Relaxed structures from a DFT study of the Sb vacancy at the intrinsic stacking fault on (111) in InSb (F-43m)

They can include metastable forms, forms that only their symmetry keeps from distorting, and reference structures, such as a clean host or a free molecule. Many lattices were held, and may come from another functional. Learned potentials proposed many of the starting structures, and made any amorphous part.

A periodic cell with the fault and a point defect at one site (60 In and 59 Sb atoms, charge +1), relaxed in r2SCAN:
119
Lattice="13.928 -8.0413 0 0 16.0826 0 0 0 18.9736" pbc="T T T"
In 4.657 -0.008 0.008
In 9.303 -0.006 0.003
In 2.322 4.038 0.008
In 4.646 8.059 0.003
Sb 11.589 -4.018 2.823
Sb 4.647 -0.006 2.85
Sb 9.297 -0.014 2.848
Sb 13.924 -0.002 2.826
Sb 2.318 4.028 2.85
Sb 6.975 4.027 2.841
Sb 11.603 4.013 2.814
Sb 9.277 8.042 2.814
Sb 13.918 8.036 2.834
Sb 4.636 8.058 2.848
Sb 2.315 12.045 2.823
Sb 6.96 12.059 2.825
In 13.91 -5.359 3.744
In 2.313 14.726 3.745
In 6.97 -1.351 3.779
In 11.623 -1.349 3.801
In 4.65 2.685 3.757
In 9.293 2.669 3.775
In 13.917 2.679 3.777
In 2.315 6.712 3.779
In 6.958 6.714 3.775
In 11.591 6.692 3.752
In 4.643 10.74 3.801
In 9.278 10.713 3.777
Sb 13.831 -5.322 6.611
Sb 6.975 -1.364 6.626
Sb 4.683 2.703 6.633
Sb 9.3 2.676 6.621
Sb 13.916 2.681 6.625
Sb 2.305 6.722 6.626
Sb 6.967 6.715 6.622
Sb 11.576 6.683 6.594
Sb 9.279 10.711 6.624
Sb 2.308 14.637 6.611
Sb 11.631 -1.364 6.652
Sb 4.634 10.754 6.652
In 2.279 1.315 7.027
In 9.3 -2.697 7.585
In 6.997 1.311 7.55
In 11.613 1.321 7.588
In 13.858 5.35 7.608
In 4.633 5.404 7.55
In 9.268 5.351 7.579
In 11.561 9.327 7.606
In 2.314 9.403 7.585
In 6.95 9.396 7.588
In 4.674 -2.662 7.67
In 0.032 5.377 7.667
Sb 11.66 -6.728 10.444
Sb 9.266 -2.68 10.434
Sb 7.001 1.272 10.409
Sb 11.668 1.266 10.442
Sb 9.221 5.324 10.427
Sb 4.601 5.425 10.409
Sb 2.312 9.364 10.434
Sb 6.929 9.471 10.442
Sb 0.01 13.464 10.446
Sb 4.387 -2.45 10.496
Sb 0.071 5.027 10.495
In 2.025 -0.714 11.325
In 0.381 2.124 11.329
In 11.546 6.662 11.334
In 9.324 -5.357 11.387
In 11.685 -1.477 11.373
In 6.883 -1.412 11.396
In 9.334 2.633 11.386
In 2.221 6.667 11.397
In 6.946 6.767 11.387
In 0.024 10.755 11.387
In 4.562 10.86 11.373
In 5.053 2.915 11.572
Sb 9.305 -5.369 14.236
Sb 11.629 -1.36 14.226
Sb 2.306 -1.31 14.16
Sb 6.979 -1.346 14.243
Sb 0.019 2.651 14.166
Sb 9.293 2.674 14.237
Sb 2.323 6.717 14.244
Sb 6.962 6.712 14.237
Sb 11.588 6.69 14.198
Sb 0.003 10.744 14.236
Sb 4.637 10.752 14.225
Sb 4.615 2.664 14.33
In 9.306 -2.691 15.179
In 4.631 -2.647 15.158
In 6.987 1.326 15.199
In 11.623 1.329 15.166
In 0.023 5.335 15.159
In 4.642 5.388 15.199
In 9.285 5.361 15.177
In 13.924 5.396 15.156
In 2.323 9.406 15.179
In 6.962 9.402 15.166
In 11.632 9.36 15.156
In 2.241 1.291 15.259
Sb 11.614 -6.707 18.003
Sb 4.628 -2.672 18.007
Sb 9.286 -2.68 18.022
Sb 6.976 1.336 18.042
Sb 11.613 1.334 18.011
Sb -0.001 5.345 18.007
Sb 4.645 5.374 18.042
Sb 9.282 5.359 18.018
Sb 2.322 9.382 18.021
Sb 6.962 9.39 18.011
Sb -0.001 13.411 18.003
Sb 2.337 1.35 18.08
In 11.61 4.019 18.944
In 9.285 8.045 18.944
In 6.955 -4.013 18.951
In 11.605 -4.03 18.952
In 0 0 18.967
In 6.965 4.021 18.97
In 0.002 8.03 18.952
In 2.312 12.065 18.952

A periodic cell with the fault and a point defect at one site (60 In and 59 Sb atoms, charge +1), relaxed in r2SCAN:
119
Lattice="13.928 -8.0413 0 0 16.0826 0 0 0 18.9736" pbc="T T T"
In 9.308 -0.013 0.002
In -0.001 8.02 -0.002
In 9.294 8.044 0.002
In 2.323 12.056 0.001
In 2.336 4.012 0.057
Sb 11.596 -4.02 2.838
Sb 0.018 0.011 2.798
Sb 4.64 0.006 2.835
Sb 9.285 0 2.841
Sb 13.922 0.009 2.838
Sb 6.956 4.019 2.836
Sb 11.614 4.032 2.83
Sb 4.642 8.02 2.8
Sb 9.292 8.043 2.84
Sb 6.958 12.049 2.831
Sb 2.323 12.054 2.84
Sb 2.308 4.028 2.881
In 13.912 -5.366 3.778
In 6.959 -1.349 3.764
In 11.61 -1.342 3.778
In 4.636 2.684 3.785
In 9.29 2.689 3.763
In 13.926 2.687 3.787
In 2.318 6.718 3.779
In 6.966 6.704 3.767
In 11.627 6.715 3.767
In 4.642 10.698 3.767
In 9.281 10.721 3.787
In 2.319 14.74 3.766
Sb 13.904 -5.357 6.617
Sb 6.963 -1.355 6.613
Sb 11.595 -1.333 6.621
Sb 4.642 2.681 6.641
Sb 9.297 2.688 6.612
Sb 2.305 6.72 6.618
Sb 6.97 6.707 6.612
Sb 11.618 6.708 6.62
Sb 0.002 10.735 6.633
Sb 4.643 10.708 6.62
Sb 9.274 10.713 6.633
Sb 2.318 14.734 6.611
In 13.918 -2.675 7.549
In 2.296 1.335 7.537
In 6.983 1.329 7.544
In 4.635 5.386 7.538
In 9.285 -2.69 7.569
In 11.614 1.346 7.57
In 9.291 5.37 7.556
In 2.318 9.39 7.586
In 6.958 9.373 7.597
In 11.597 9.382 7.586
In 0.004 13.412 7.596
In 4.637 13.394 7.555
Sb 11.603 -6.692 10.441
Sb 9.288 -2.693 10.427
Sb 13.898 -2.664 10.402
Sb 2.213 1.296 10.414
Sb 7.017 1.31 10.431
Sb 11.619 1.343 10.428
Sb 9.294 5.386 10.418
Sb 4.625 5.477 10.414
Sb 2.311 9.38 10.441
Sb 4.625 13.381 10.418
Sb 6.954 9.35 10.458
Sb 0.021 13.427 10.458
In 4.6 2.704 10.761
In 13.882 -5.303 11.426
In 6.95 -1.388 11.354
In 11.59 -1.332 11.391
In 9.32 2.714 11.356
In 2.246 6.711 11.427
In 11.616 6.714 11.396
In 0.004 10.741 11.392
In 4.635 10.704 11.395
In 9.27 10.708 11.391
In 2.353 -1.36 11.475
In 6.995 6.681 11.474
Sb 6.923 -1.419 14.212
Sb 11.552 -1.31 14.242
Sb 9.334 2.753 14.215
Sb 11.587 6.696 14.246
Sb 9.252 10.632 14.244
Sb 4.636 10.74 14.246
Sb 0.064 10.791 14.244
Sb 2.392 -1.002 14.302
Sb 0.059 2.704 14.264
Sb 6.706 6.47 14.303
Sb 2.326 6.637 14.264
In 2.718 1.912 15.122
In 4.347 4.739 15.125
In 11.645 -6.706 15.185
In 9.274 -2.752 15.189
In 13.87 -2.65 15.167
In 11.664 1.383 15.188
In 9.201 5.435 15.202
In 6.889 9.246 15.173
In 2.346 9.348 15.187
In 4.534 13.437 15.201
In 0.082 13.533 15.171
In 7.4 1.087 15.357
Sb 11.608 -6.688 18.023
Sb 9.282 -2.693 18.027
Sb 11.616 1.348 18.027
Sb 2.341 1.39 17.951
Sb 0.018 5.35 18.022
Sb 4.608 5.32 17.954
Sb 9.29 5.364 18.036
Sb 2.31 9.374 18.025
Sb 6.961 9.354 18.014
Sb 0.021 13.418 18.012
Sb 4.642 13.395 18.036
Sb 6.944 1.352 18.1
In 0.021 0.025 18.918
In 4.632 8.012 18.92
In 11.624 -4.009 18.972
In 4.583 -0.007 18.969
In 11.624 4.033 18.961
In 6.94 4.076 18.969
In 6.961 12.041 18.962

A periodic cell with the fault and a point defect at one site (60 In and 59 Sb atoms, charge +1), relaxed in r2SCAN:
119
Lattice="13.928 -8.0413 0 0 16.0826 0 0 0 18.9736" pbc="T T T"
In 6.976 -4.005 0.012
In 11.613 4.012 0.005
In 0.02 8.044 0.012
In 9.281 8.051 0.005
Sb 11.606 -4.012 2.836
Sb 4.656 -0.073 2.824
Sb 9.298 -0.005 2.837
Sb 11.616 4.014 2.848
Sb 2.265 4.07 2.824
Sb 7.049 4.07 2.825
Sb 13.896 8.023 2.797
Sb 4.644 8.055 2.837
Sb 9.284 8.053 2.849
Sb 2.329 12.057 2.836
Sb 6.971 -3.988 2.86
Sb 0.032 8.032 2.86
In 4.658 2.69 3.24
In 13.908 -5.402 3.746
In 2.275 14.745 3.746
In 9.285 -5.348 3.798
In 11.624 -1.33 3.788
In 9.322 2.652 3.823
In 6.958 6.747 3.823
In 11.591 6.692 3.79
In 0.011 10.716 3.798
In 4.66 10.732 3.788
In 7.006 -1.325 3.872
In 2.355 6.731 3.874
Sb 9.221 -5.288 6.64
Sb 13.888 -5.301 6.596
Sb 11.621 -1.344 6.626
Sb 11.664 6.734 6.625
Sb 0.032 10.63 6.64
Sb 4.646 10.737 6.626
Sb 2.352 14.679 6.596
Sb 6.892 -1.004 6.693
Sb 9.221 2.696 6.651
Sb 2.578 6.47 6.693
Sb 6.943 6.636 6.651
In 6.57 1.902 7.535
In 4.935 4.731 7.534
In 9.34 5.393 7.522
In 11.553 -6.656 7.58
In 4.736 -2.646 7.575
In 9.203 -2.543 7.572
In 11.563 1.332 7.581
In 0.077 5.426 7.575
In 2.399 9.24 7.572
In 6.935 9.348 7.581
In 0.012 13.333 7.581
In 1.908 1.102 7.767
Sb 11.6 -6.698 10.43
Sb 9.267 -2.662 10.423
Sb 13.916 -2.676 10.425
Sb 11.586 1.346 10.429
Sb 6.949 1.368 10.366
Sb 4.659 5.334 10.363
Sb 9.299 5.369 10.39
Sb 2.328 9.357 10.423
Sb 6.959 9.361 10.429
Sb 0 13.394 10.431
Sb 4.641 13.389 10.425
Sb 2.357 1.361 10.518
In 13.909 -5.348 11.387
In 6.942 -1.318 11.356
In 11.592 -1.331 11.378
In 9.263 2.702 11.363
In 2.33 6.671 11.356
In 6.97 6.67 11.363
In 11.6 6.698 11.378
In -0.001 10.704 11.364
In 4.644 10.705 11.378
In 9.269 10.729 11.364
In 2.323 14.719 11.387
In 4.73 2.732 11.465
Sb 9.276 -5.354 14.221
Sb 13.918 -5.358 14.24
Sb 6.965 -1.324 14.216
Sb 11.609 -1.338 14.233
Sb 9.286 2.685 14.224
Sb 2.336 6.694 14.215
Sb 6.968 6.7 14.224
Sb 11.61 6.703 14.231
Sb 0.002 10.71 14.221
Sb 4.645 10.723 14.233
Sb 2.319 14.733 14.24
Sb 4.633 2.675 14.294
In 4.654 -2.676 15.17
In 9.283 -2.674 15.166
In 2.301 1.329 15.182
In 6.976 1.343 15.187
In 11.607 1.342 15.178
In 13.924 5.346 15.17
In 0.009 5.369 15.17
In 4.651 5.37 15.187
In 9.289 5.363 15.174
In 2.326 9.376 15.166
In 6.966 9.381 15.178
In 11.591 9.386 15.17
Sb 9.288 -2.676 18.014
Sb 13.916 -2.668 18.016
Sb 2.319 1.339 18.025
Sb 6.98 1.34 18.031
Sb 11.62 1.336 18.029
Sb 4.65 5.375 18.031
Sb 9.31 5.375 18.019
Sb 13.926 5.35 18.014
Sb 2.327 9.382 18.014
Sb 6.968 9.395 18.029
Sb 11.597 9.385 18.014
Sb 4.647 13.386 18.016
In 4.65 -0.01 18.927
In 2.316 4.032 18.928
In 6.984 4.032 18.933
In 13.918 8.036 18.93
In 11.604 -4.022 18.965
In 9.302 -0.003 18.971
In 4.648 8.057 18.971
In 2.319 12.06 18.965

A periodic cell with the fault and a point defect at one site (60 In and 59 Sb atoms, charge +1), relaxed in r2SCAN:
119
Lattice="13.928 -8.0413 0 0 16.0826 0 0 0 18.9736" pbc="T T T"
In 9.348 0.042 0.003
In 6.883 4.091 0.003
In 0.028 8.006 0.001
In 9.326 8.035 0
In 6.955 11.986 0.003
In 2.218 12.096 0.002
In 5.09 -0.257 0.184
Sb 11.629 -4.033 2.826
Sb 9.296 0.007 2.839
Sb 13.917 -0.005 2.836
Sb 0.02 0.051 2.778
Sb 2.287 3.977 2.778
Sb 6.97 4.022 2.839
Sb 11.627 4.037 2.824
Sb 4.639 8.014 2.825
Sb 9.285 8.054 2.835
Sb 6.963 12.048 2.839
Sb 2.323 12.055 2.838
Sb 4.622 0.012 2.921
In 2.309 6.674 3.735
In 11.624 6.726 3.734
In 9.308 -5.348 3.78
In 6.991 -1.356 3.79
In 11.607 -1.365 3.78
In 4.623 2.737 3.784
In 9.303 2.692 3.77
In 6.97 6.701 3.782
In 0.003 10.718 3.782
In 4.64 10.7 3.771
In 2.262 14.731 3.783
In 0.013 2.673 3.854
Sb 2.315 -1.335 6.626
Sb 6.972 -1.347 6.63
Sb 11.605 -1.334 6.623
Sb 4.635 2.681 6.626
Sb 9.293 2.69 6.615
Sb 13.925 2.676 6.623
Sb 2.318 6.69 6.589
Sb 6.965 6.704 6.623
Sb 11.614 6.709 6.589
Sb 4.638 10.709 6.615
Sb 9.278 10.719 6.623
Sb 13.91 -5.351 6.68
In 6.97 1.346 7.549
In 4.638 13.393 7.549
In 9.3 -2.688 7.574
In 2.314 1.345 7.579
In 11.604 1.343 7.578
In -0.001 5.382 7.581
In 4.639 5.368 7.56
In 9.294 5.372 7.561
In 13.919 5.36 7.559
In 2.316 9.368 7.561
In 6.961 9.38 7.577
In 11.588 9.372 7.581
Sb 9.289 -2.685 10.428
Sb 13.919 -2.654 10.432
Sb 2.314 1.343 10.445
Sb 6.976 1.343 10.407
Sb 11.609 1.347 10.436
Sb 4.63 5.377 10.415
Sb 9.276 5.368 10.423
Sb 13.907 5.361 10.415
Sb 2.309 9.382 10.423
Sb 6.957 9.375 10.435
Sb 11.579 9.373 10.432
Sb 4.645 13.389 10.407
In 13.895 -5.344 11.34
In 6.961 -1.34 11.339
In 4.657 2.694 11.337
In 2.315 14.72 11.338
In 11.595 -1.329 11.393
In 9.288 2.689 11.376
In 13.926 2.693 11.393
In 2.315 6.708 11.388
In 6.95 6.694 11.393
In 11.594 6.699 11.386
In 4.634 10.712 11.375
In 9.268 10.722 11.393
Sb 13.832 -5.305 14.218
Sb 6.996 -1.359 14.196
Sb 4.711 2.735 14.217
Sb 9.283 2.693 14.235
Sb 2.32 6.714 14.241
Sb 11.595 6.696 14.24
Sb 4.631 10.718 14.234
Sb 2.307 14.656 14.217
Sb 11.606 -1.328 14.25
Sb 13.921 2.714 14.258
Sb 6.93 6.688 14.258
Sb 9.274 10.716 14.25
In 2.307 1.349 14.561
In 4.692 -2.678 15.149
In 6.988 1.297 15.15
In 9.303 -2.69 15.198
In 11.606 1.355 15.192
In 0.005 5.409 15.228
In 9.267 5.372 15.193
In 2.304 9.394 15.192
In 6.951 9.374 15.191
In 11.568 9.353 15.227
In 4.609 5.39 15.28
In 13.885 5.376 15.279
Sb 9.234 -2.652 18.035
Sb 7.017 1.405 17.998
Sb 11.675 1.412 18.034
Sb 9.27 5.356 18.032
Sb 6.931 9.288 18.032
Sb 2.318 9.396 18.031
Sb 4.612 13.325 17.997
Sb 11.671 -6.683 18.055
Sb 4.379 5.124 18.099
Sb 0.016 5.294 18.056
Sb 0.072 13.747 18.098
In 11.555 -3.992 18.945
In 0.399 0.581 18.931
In 2.02 3.385 18.931
In 11.693 4.156 18.961
In 4.568 7.898 18.962

A periodic cell with the fault and a point defect at one site (60 In and 59 Sb atoms, charge +1), relaxed in r2SCAN:
119
Lattice="13.928 -8.0413 0 0 16.0826 0 0 0 18.9736" pbc="T T T"
In 13.612 7.86 0.597
Sb 6.978 -4.007 2.819
Sb 11.534 -3.993 2.789
Sb 4.709 0.045 2.791
Sb 9.314 0.05 2.815
Sb 6.974 4.027 2.807
Sb 2.393 4.057 2.792
Sb 11.632 4.099 2.798
Sb 0.018 8.048 2.819
Sb 4.7 8.042 2.815
Sb 9.365 8.024 2.798
Sb 2.309 11.987 2.789
In 12.017 6.938 3.235
In 7.028 -1.33 3.792
In 11.617 -1.303 3.785
In 4.678 2.701 3.826
In 9.314 2.743 3.778
In 13.876 2.682 3.785
In 7.033 6.695 3.778
In 2.362 6.752 3.792
In 4.679 10.713 3.785
In 9.26 10.676 3.785
In 2.768 -1.597 3.951
In 0 3.198 3.951
Sb 11.707 6.759 6.255
Sb 9.305 -5.353 6.62
Sb 6.991 -1.319 6.634
Sb 11.621 -1.33 6.626
Sb 4.694 2.71 6.647
Sb 9.318 2.704 6.614
Sb 2.352 6.714 6.634
Sb 7.001 6.718 6.615
Sb 0.016 10.735 6.62
Sb 4.659 10.73 6.626
Sb 2.322 -1.332 6.692
Sb 0.007 2.677 6.693
In 9.406 5.431 7.432
In 13.851 5.388 7.53
In 11.591 9.302 7.53
In 4.689 -2.683 7.602
In 9.306 -2.68 7.583
In 2.386 1.378 7.58
In 7.006 1.361 7.603
In 11.63 1.355 7.576
In 0.021 5.402 7.603
In 4.681 5.387 7.604
In 2.332 9.4 7.583
In 6.988 9.395 7.576
Sb 9.321 5.382 10.321
Sb 4.643 -2.673 10.448
Sb 9.286 -2.694 10.432
Sb 2.318 1.338 10.43
Sb 11.608 1.341 10.428
Sb 0.006 5.357 10.449
Sb 13.912 5.371 10.393
Sb 2.31 9.389 10.432
Sb 6.965 9.383 10.428
Sb 11.607 9.363 10.393
Sb 6.955 1.356 10.455
Sb 4.652 5.346 10.455
In 9.291 2.715 11.343
In 6.996 6.689 11.343
In 13.917 -5.378 11.38
In 6.975 -1.334 11.383
In 11.599 -1.342 11.374
In 4.617 2.666 11.443
In 13.918 2.698 11.385
In 2.332 6.708 11.383
In 11.603 6.699 11.386
In 4.637 10.717 11.374
In 9.295 10.704 11.385
In 2.3 14.742 11.38
Sb 13.91 -5.378 14.245
Sb 11.59 -1.353 14.223
Sb 6.951 -1.347 14.233
Sb 9.257 2.688 14.205
Sb 13.905 2.695 14.246
Sb 2.308 6.694 14.234
Sb 6.956 6.673 14.205
Sb 11.584 6.688 14.238
Sb 4.623 10.714 14.223
Sb 9.286 10.695 14.247
Sb 2.297 14.736 14.245
Sb 4.554 2.63 14.315
In 11.576 1.334 15.141
In 6.943 9.358 15.142
In 9.27 -2.697 15.166
In 13.912 -2.689 15.167
In 6.94 1.339 15.165
In 4.629 5.342 15.165
In 9.267 5.35 15.195
In 13.904 5.381 15.217
In 2.299 9.377 15.166
In 11.612 9.352 15.217
In 4.626 13.393 15.167
In 2.218 1.281 15.339
Sb 9.257 -2.715 18.012
Sb 13.915 -2.693 18.012
Sb 6.905 1.327 18.013
Sb 11.549 1.286 17.984
Sb 4.601 5.317 18.014
Sb 9.281 5.359 18.032
Sb 2.277 9.374 18.012
Sb 6.888 9.359 17.984
Sb 4.625 13.398 18.012
Sb 13.872 5.386 18.078
Sb 11.599 9.321 18.079
Sb 2.042 1.18 18.24
In 11.597 -4.055 18.906
In 4.543 0.009 18.909
In 9.227 -0.033 18.944
In 13.886 -0.01 18.946
In 2.279 3.931 18.909
In 11.59 3.943 18.941
In 6.955 4.016 18.934
In 4.585 8.008 18.945
In 9.21 8.066 18.941
In 6.934 12.031 18.946
In 2.287 12.072 18.906

A periodic cell with the fault and a point defect at one site (60 In and 59 Sb atoms, charge +1), relaxed in r2SCAN:
119
Lattice="13.928 -8.0413 0 0 16.0826 0 0 0 18.9736" pbc="T T T"
In 2.322 4.016 0.011
In 0.004 8.056 -0.001
In 4.64 8.054 -0.001
In 11.622 -4.039 0.06
In 6.95 4.002 0.06
Sb 4.639 -0.012 2.835
Sb 9.301 -0.014 2.833
Sb 11.617 4.022 2.794
Sb 0.002 8.024 2.836
Sb 4.641 8.023 2.835
Sb 9.27 8.027 2.832
Sb 2.322 12.056 2.829
Sb 6.955 12.063 2.795
Sb 0.004 16.07 2.836
Sb 11.654 -4.073 2.914
Sb 2.321 3.988 2.867
Sb 6.917 3.969 2.914
In 11.615 -1.367 3.778
In 6.971 -1.349 3.76
In 9.303 2.673 3.758
In 13.925 2.669 3.755
In 2.321 6.68 3.779
In 6.957 6.675 3.779
In 11.601 6.692 3.759
In 4.647 10.709 3.755
In 9.269 10.714 3.758
In 2.323 14.738 3.785
In 0.059 2.617 3.911
In 4.584 2.618 3.91
Sb 6.969 -1.352 6.601
Sb 11.62 -1.401 6.624
Sb 13.915 2.634 6.597
Sb 9.307 2.653 6.605
Sb 6.951 6.641 6.624
Sb 2.321 6.66 6.625
Sb 11.602 6.689 6.6
Sb 4.656 10.676 6.598
Sb 9.263 10.694 6.606
Sb 2.321 14.675 6.631
Sb 0.167 2.522 6.805
Sb 4.476 2.522 6.803
In 11.618 -6.692 7.505
In 9.275 -2.706 7.55
In 6.953 1.35 7.504
In 0.013 5.266 7.531
In 4.631 5.266 7.531
In 9.297 5.335 7.549
In 13.904 5.308 7.539
In 2.322 9.355 7.538
In 4.668 13.35 7.539
In 11.613 1.286 7.562
In 6.958 9.327 7.564
In 2.323 1.012 8.2
Sb 9.298 -2.658 10.41
Sb 4.601 -2.603 10.382
Sb 7.045 1.288 10.375
Sb 11.65 1.399 10.42
Sb 0.019 5.439 10.397
Sb 4.624 5.437 10.396
Sb 9.274 5.383 10.409
Sb 11.526 9.328 10.375
Sb 2.321 9.387 10.398
Sb 6.921 9.44 10.421
Sb 0.042 13.481 10.383
In 2.323 -0.862 10.82
In 9.251 -5.328 11.388
In 6.955 -1.378 11.396
In 11.592 -1.28 11.391
In 9.32 2.713 11.388
In 11.616 6.663 11.397
In 6.978 6.761 11.39
In 0.058 10.793 11.378
In 4.585 10.793 11.378
In 13.463 -5.112 11.537
In 5.104 2.927 11.536
In 2.322 6.745 11.465
Sb 2.323 -1.253 13.85
Sb 9.28 -5.333 14.238
Sb 6.979 -1.327 14.243
Sb 11.608 -1.303 14.241
Sb 9.292 2.709 14.237
Sb 6.964 6.738 14.24
Sb 11.594 6.714 14.244
Sb 0.016 10.78 14.224
Sb 4.629 10.78 14.224
Sb 13.923 -5.338 14.294
Sb 4.649 2.704 14.294
Sb 2.322 6.736 14.297
In 4.571 -2.583 15.077
In 2.323 1.251 15.145
In 0.076 13.501 15.078
In 9.303 -2.662 15.211
In 13.916 -2.636 15.224
In 6.997 1.344 15.201
In 11.628 1.386 15.179
In 4.657 5.406 15.223
In 9.27 5.379 15.211
In 2.323 9.438 15.195
In 6.945 9.427 15.179
In 11.576 9.385 15.201
Sb 4.613 -2.648 17.943
Sb 0.03 13.435 17.944
Sb 2.322 1.35 17.993
Sb 6.971 1.34 18.041
Sb 11.618 1.359 18.017
Sb 2.322 9.401 18.033
Sb 6.953 9.4 18.017
Sb 11.601 9.381 18.041
Sb 9.309 -2.682 18.052
Sb 13.922 -2.678 18.061
Sb 4.649 5.363 18.06
Sb 9.261 5.359 18.052
In 6.938 -3.988 18.92
In 11.634 4.053 18.919
In 0.008 0.004 18.963
In 4.636 0.004 18.962
In 9.304 0.006 18.969
In 9.268 8.048 18.969
In 2.322 12.089 18.96

A periodic cell with the fault and a point defect at one site (60 In and 59 Sb atoms, charge +1), relaxed in r2SCAN:
119
Lattice="13.928 -8.0413 0 0 16.0826 0 0 0 18.9736" pbc="T T T"
In 13.919 0.003 0
In 13.903 8.026 0.003
In 6.962 12.053 0
In 6.95 4.01 0.055
Sb 11.597 -4.01 2.828
Sb -0.001 0 2.842
Sb 4.643 0.006 2.834
Sb 9.265 0.011 2.799
Sb 13.919 0.002 2.838
Sb 2.326 4.019 2.834
Sb 11.615 4.021 2.836
Sb 4.641 8.02 2.799
Sb 9.289 8.05 2.836
Sb 2.325 12.049 2.828
Sb 6.96 12.054 2.838
Sb 6.975 4.027 2.88
In 9.286 -5.355 3.786
In 13.922 -5.351 3.763
In 6.964 -1.343 3.765
In 11.585 -1.327 3.764
In 4.647 2.684 3.783
In 9.3 2.676 3.778
In 2.319 6.704 3.765
In 6.967 6.717 3.778
In 11.602 6.699 3.776
In 0.004 10.72 3.785
In 4.643 10.698 3.765
In 2.326 14.733 3.763
Sb 13.914 -5.354 6.612
Sb 9.281 -5.348 6.631
Sb 6.964 -1.349 6.611
Sb 11.592 -1.334 6.618
Sb 4.641 2.681 6.639
Sb 9.306 2.685 6.618
Sb 2.313 6.707 6.611
Sb 6.977 6.719 6.617
Sb 11.616 6.707 6.619
Sb 0.008 10.712 6.632
Sb 4.641 10.708 6.618
Sb 2.319 14.728 6.612
In 2.302 1.33 7.543
In 6.987 1.335 7.538
In 4.649 5.384 7.537
In 9.294 5.367 7.549
In 11.597 -6.696 7.568
In 9.28 -2.67 7.594
In 13.921 -2.672 7.555
In 11.614 1.34 7.584
In 13.926 5.351 7.568
In 2.327 9.373 7.594
In 6.967 9.389 7.584
In 4.645 13.394 7.556
Sb 13.915 -2.656 10.418
Sb 2.267 1.309 10.432
Sb 7.068 1.295 10.415
Sb 11.607 1.348 10.44
Sb 13.921 5.347 10.427
Sb 9.312 5.377 10.402
Sb 4.656 5.473 10.415
Sb 6.971 9.38 10.44
Sb 11.591 9.383 10.426
Sb 4.657 13.38 10.419
Sb 9.26 -2.657 10.456
Sb 2.328 9.349 10.456
In 4.68 2.702 10.774
In 9.278 -5.343 11.391
In 13.89 -5.329 11.353
In 11.591 -1.329 11.395
In 9.327 2.737 11.424
In 7.033 6.71 11.424
In 11.62 6.709 11.391
In 0.011 10.707 11.391
In 4.645 10.703 11.395
In 2.33 14.693 11.355
In 6.929 -1.361 11.473
In 2.286 6.681 11.471
Sb 9.222 -5.288 14.244
Sb 13.88 -5.288 14.212
Sb 11.622 -1.345 14.245
Sb 11.66 6.732 14.242
Sb 0.03 10.631 14.244
Sb 4.645 10.739 14.245
Sb 2.36 14.665 14.213
Sb 6.89 -1.004 14.3
Sb 9.226 2.706 14.263
Sb 2.573 6.47 14.299
Sb 6.958 6.638 14.263
In 6.568 1.91 15.12
In 4.935 4.743 15.122
In 11.55 -6.658 15.187
In 4.748 -2.647 15.2
In 9.199 -2.548 15.171
In 11.566 1.335 15.185
In 0.08 5.436 15.2
In 9.34 5.392 15.168
In 2.393 9.242 15.171
In 6.939 9.35 15.184
In 0.01 13.331 15.187
In 1.885 1.089 15.355
Sb 6.943 1.388 17.95
Sb 11.597 -6.693 18.027
Sb 9.262 -2.665 18.012
Sb 13.921 -2.678 18.035
Sb 11.602 1.351 18.023
Sb 4.674 5.318 17.953
Sb 9.267 5.35 18.023
Sb 2.322 9.354 18.012
Sb 6.971 9.373 18.023
Sb 0.002 13.389 18.026
Sb 4.642 13.395 18.035
Sb 2.338 1.349 18.1
In 9.262 0.024 18.92
In 4.651 8.01 18.92
In 11.589 -4.008 18.959
In 4.702 -0.008 18.967
In 11.589 4.03 18.97
In 2.343 4.073 18.967
In 9.285 8.021 18.97
In 2.324 12.041 18.96
